Relaxed point defects in Mg2ZnTe3 (Cmc21)

Each is one defect in a periodic cell, named by the atoms that it adds and removes. Nearby atoms may have rearranged, and its site needn't be the most stable one. Unless it was free, the lattice is the bulk crystal's, which may come from another functional.

Cr in place of one Mg atom (CrMg15Te24Zn8, charge +4, atomic moments summing to 3.3 μB), loosely relaxed in r2SCAN:
48
Lattice="0 7.7791 -7.3316 0 7.7791 7.3316 13.4839 0 0" pbc="T T T"
Te 6.762 8.951 -4.651
Te 2.12 9.162 -4.716
Te 13.47 5.061 -4.646
Te 4.612 5.215 -4.529
Te 8.898 5.246 -4.532
Te 11.315 9.121 -4.533
Mg 2.229 6.444 -3.753
Mg 4.55 10.389 -3.739
Zn 13.392 10.474 -3.687
Zn 6.743 6.5 -3.625
Mg 11.252 6.463 -3.627
Mg 8.964 10.357 -3.62
Te 0.064 10.506 -1.05
Te 2.149 6.472 -0.966
Te 6.72 6.58 -0.996
Te 6.748 14.348 -1.033
Te 8.863 2.543 -0.878
Te 0.139 2.642 -0.94
Te 4.575 10.338 -0.948
Te 11.307 14.2 -0.877
Te 4.479 2.448 -0.779
Te 11.361 6.385 -0.844
Te 8.926 10.279 -0.835
Te 2.131 14.327 -0.765
Cr 2.226 1.291 -0.012
Mg 11.22 1.282 0.022
Zn 0.06 5.205 0.048
Mg 8.951 5.206 0.014
Mg 4.452 5.25 0.006
Mg 2.251 9.096 -0.023
Zn 6.709 9.058 -0.011
Mg 11.325 9.08 0.016
Mg 4.564 12.972 0.017
Mg 8.952 12.956 0.009
Zn 6.792 1.178 0.062
Zn 13.386 12.91 0.056
Te 6.732 8.985 2.638
Te 0.032 5.131 2.675
Te 8.888 5.234 2.797
Te 4.573 5.283 2.787
Te 2.179 9.131 2.756
Te 11.352 9.137 2.824
Zn 0.042 10.375 3.649
Mg 2.235 6.519 3.69
Zn 6.745 6.535 3.655
Mg 11.243 6.464 3.666
Mg 4.5 10.34 3.674
Mg 8.961 10.356 3.663

Cr in place of one Mg atom (CrMg15Te24Zn8, charge +2, atomic moments summing to 2 μB), loosely relaxed in r2SCAN:
48
Lattice="0 7.7791 -7.3316 0 7.7791 7.3316 13.4839 0 0" pbc="T T T"
Te 2.125 9.154 -4.721
Te 13.47 5.078 -4.646
Te 6.755 8.969 -4.637
Te 4.598 5.219 -4.519
Te 8.907 5.254 -4.535
Te 11.307 9.13 -4.533
Mg 2.235 6.434 -3.743
Mg 11.247 6.471 -3.651
Mg 4.555 10.393 -3.717
Zn 13.39 10.479 -3.692
Zn 6.754 6.512 -3.643
Mg 8.96 10.386 -3.633
Te 6.716 6.559 -0.987
Te 0.064 10.491 -1.043
Te 6.742 14.339 -1.019
Te 0.135 2.634 -0.933
Te 8.876 2.554 -0.885
Te 11.353 6.389 -0.855
Te 2.161 6.457 -0.947
Te 4.572 10.326 -0.924
Te 11.307 14.206 -0.887
Te 4.474 2.445 -0.781
Te 8.924 10.279 -0.844
Te 2.146 14.329 -0.773
Cr 2.228 1.289 -0.017
Mg 11.211 1.273 0.023
Zn 0.052 5.216 0.042
Mg 8.955 5.208 0.014
Mg 4.472 5.251 0.024
Zn 6.732 9.033 0.006
Mg 2.257 9.092 -0.018
Mg 11.309 9.082 0.002
Mg 8.958 12.941 0.008
Zn 13.387 12.906 0.045
Mg 4.578 12.953 0.031
Zn 6.827 1.163 0.07
Te 0.018 5.137 2.682
Te 6.725 8.991 2.672
Te 8.892 5.24 2.799
Te 4.561 5.266 2.808
Te 2.173 9.124 2.766
Te 11.333 9.146 2.816
Zn 6.75 6.538 3.648
Mg 11.23 6.484 3.645
Mg 4.501 10.342 3.648
Zn 0.034 10.375 3.628
Mg 8.952 10.38 3.639
Mg 2.235 6.511 3.668

Cr in place of one Mg atom (CrMg15Te24Zn8, atomic moments summing to 3.3 μB), relaxed in r2SCAN:
48
Lattice="0 7.7791 -7.3316 0 7.7791 7.3316 13.4839 0 0" pbc="T T T"
Te 0.014 5.101 -4.655
Te 6.753 8.984 -4.641
Te 2.161 9.218 -4.569
Te 4.577 5.233 -4.528
Te 8.905 5.243 -4.533
Te 11.32 9.132 -4.52
Mg 2.232 6.527 -3.708
Zn 6.74 6.525 -3.658
Mg 11.266 6.471 -3.673
Mg 4.532 10.38 -3.662
Mg 8.969 10.367 -3.651
Zn 13.475 10.436 -3.647
Te 0 2.627 -0.969
Te 6.714 6.558 -0.99
Te 0.022 10.492 -0.987
Te 6.759 14.339 -0.996
Te 8.904 2.553 -0.877
Te 2.158 6.426 -0.899
Te 11.334 6.417 -0.878
Te 4.578 10.338 -0.867
Te 8.906 10.287 -0.857
Te 11.3 14.204 -0.874
Te 2.157 14.262 -0.924
Te 4.584 2.44 -0.827
Zn 6.792 1.231 0.029
Cr 2.223 1.282 -0.004
Mg 11.231 1.295 0.017
Zn 0.007 5.123 0.001
Mg 4.491 5.146 -0.013
Mg 8.963 5.209 -0.004
Zn 6.724 9.027 0.015
Mg 2.234 9.08 -0.01
Mg 11.286 9.083 -0.009
Mg 8.964 12.944 0.005
Mg 4.509 13.006 -0.002
Zn 13.477 12.962 0.007
Te 13.469 5.108 2.663
Te 6.735 8.993 2.68
Te 4.59 5.248 2.782
Te 8.902 5.24 2.793
Te 2.16 9.134 2.779
Te 11.324 9.138 2.788
Mg 2.226 6.476 3.615
Zn 6.747 6.535 3.666
Mg 11.25 6.485 3.658
Mg 4.503 10.347 3.696
Zn 0.005 10.407 3.691
Mg 8.968 10.365 3.655

Cr in place of one Mg atom (CrMg15Te24Zn8, charge -2, atomic moments summing to 3.5 μB), relaxed in r2SCAN:
48
Lattice="0 7.7791 -7.3316 0 7.7791 7.3316 13.4839 0 0" pbc="T T T"
Te 6.747 8.998 -4.671
Te 0.003 5.11 -4.649
Te 4.545 5.222 -4.558
Te 8.914 5.232 -4.564
Te 2.172 9.127 -4.542
Te 11.328 9.129 -4.534
Mg 2.224 6.51 -3.658
Zn 6.714 6.521 -3.669
Mg 11.247 6.474 -3.677
Mg 4.498 10.355 -3.683
Mg 8.966 10.36 -3.69
Zn 0.045 10.395 -3.649
Te 0.044 2.68 -0.979
Te 6.734 6.58 -0.985
Te 13.471 10.44 -0.971
Te 6.733 14.357 -0.974
Te 4.576 2.541 -0.886
Te 8.942 2.541 -0.886
Te 2.17 6.43 -0.855
Te 11.304 6.432 -0.878
Te 4.575 10.331 -0.885
Te 8.907 10.326 -0.898
Te 2.143 14.215 -0.866
Te 11.318 14.208 -0.866
Cr 2.244 1.303 -0.001
Zn 6.73 1.301 -0.016
Mg 11.315 1.323 -0.012
Zn 13.481 5.122 0.001
Mg 4.52 5.154 -0.008
Mg 8.946 5.192 -0.014
Zn 6.737 9.045 0.022
Mg 2.233 9.087 0
Mg 11.24 9.078 0.004
Zn 0.027 12.92 0.004
Mg 4.473 12.989 -0.014
Mg 8.952 12.977 -0.014
Te 13.481 5.092 2.68
Te 6.754 8.998 2.688
Te 4.564 5.233 2.781
Te 8.916 5.235 2.773
Te 2.169 9.117 2.793
Te 11.326 9.121 2.801
Mg 2.218 6.468 3.695
Zn 6.731 6.519 3.682
Mg 11.256 6.466 3.672
Zn 0.013 10.433 3.71
Mg 4.516 10.364 3.687
Mg 8.977 10.37 3.661

Cr in place of one Mg atom (CrMg15Te24Zn8, charge -1, atomic moments summing to 3.8 μB), relaxed in r2SCAN:
48
Lattice="0 7.7791 -7.3316 0 7.7791 7.3316 13.4839 0 0" pbc="T T T"
Te 13.482 5.103 -4.666
Te 6.737 8.994 -4.66
Te 4.572 5.244 -4.539
Te 8.898 5.24 -4.536
Te 2.167 9.133 -4.54
Te 11.324 9.136 -4.541
Mg 2.218 6.512 -3.667
Zn 6.727 6.536 -3.666
Mg 11.264 6.482 -3.679
Zn 0.04 10.392 -3.656
Mg 4.485 10.358 -3.667
Mg 8.969 10.358 -3.676
Te 0.042 2.679 -0.99
Te 6.731 6.572 -0.994
Te 13.475 10.445 -0.989
Te 6.737 14.357 -0.99
Te 4.584 2.529 -0.869
Te 8.933 2.532 -0.863
Te 2.165 6.427 -0.866
Te 11.308 6.429 -0.879
Te 4.589 10.327 -0.862
Te 8.905 10.319 -0.872
Te 2.146 14.209 -0.872
Te 11.318 14.201 -0.871
Cr 2.243 1.293 0.003
Zn 6.729 1.286 -0.012
Mg 11.32 1.316 -0.017
Zn 13.481 5.115 -0.015
Mg 4.505 5.152 -0.009
Mg 8.959 5.192 -0.013
Zn 6.739 9.032 0.01
Mg 2.231 9.081 -0.007
Mg 11.258 9.077 -0.002
Zn 0.029 12.916 -0.012
Mg 4.476 13 -0.012
Mg 8.961 12.98 -0.006
Te 13.481 5.087 2.664
Te 6.741 8.993 2.677
Te 4.577 5.246 2.794
Te 8.902 5.242 2.791
Te 2.159 9.133 2.786
Te 11.321 9.13 2.794
Mg 2.213 6.478 3.689
Zn 6.734 6.53 3.672
Mg 11.27 6.469 3.662
Zn 0.002 10.433 3.707
Mg 4.506 10.369 3.696
Mg 8.972 10.362 3.674

Cr in place of one Mg atom (CrMg15Te24Zn8, charge +1, atomic moments summing to 2.7 μB), relaxed in r2SCAN:
48
Lattice="0 7.7791 -7.3316 0 7.7791 7.3316 13.4839 0 0" pbc="T T T"
Te 6.737 8.968 -4.663
Te 2.093 9.154 -4.709
Te 13.475 5.087 -4.632
Te 4.592 5.217 -4.526
Te 8.908 5.248 -4.532
Te 11.282 9.138 -4.507
Mg 2.232 6.463 -3.733
Zn 6.749 6.516 -3.657
Mg 4.511 10.36 -3.741
Zn 13.42 10.459 -3.696
Mg 11.25 6.477 -3.649
Mg 8.934 10.377 -3.637
Te 6.709 6.536 -0.998
Te 0.055 10.508 -1.031
Te 6.777 14.317 -1.02
Te 8.896 2.558 -0.885
Te 0.006 2.657 -0.905
Te 2.152 6.444 -0.925
Te 11.335 6.428 -0.852
Te 4.562 10.313 -0.932
Te 11.326 14.217 -0.862
Te 4.579 2.409 -0.815
Te 8.911 10.281 -0.845
Te 2.201 14.312 -0.777
Cr 2.219 1.352 -0.066
Zn 6.83 1.178 0.02
Mg 11.196 1.292 0.042
Zn 0.013 5.2 0.046
Mg 4.47 5.175 -0.01
Mg 8.959 5.206 0.005
Zn 6.72 9.011 -0.017
Mg 2.24 9.087 -0.006
Mg 11.306 9.105 0.012
Mg 8.984 12.941 0.009
Mg 4.579 12.953 0.009
Zn 13.459 12.951 0.042
Te 0.008 5.148 2.699
Te 6.739 8.982 2.651
Te 4.569 5.246 2.786
Te 8.905 5.24 2.796
Te 2.169 9.133 2.788
Te 11.338 9.152 2.82
Zn 6.751 6.53 3.646
Mg 8.961 10.372 3.648
Mg 2.25 6.503 3.684
Mg 11.237 6.496 3.671
Mg 4.523 10.336 3.66
Zn 0.028 10.394 3.698
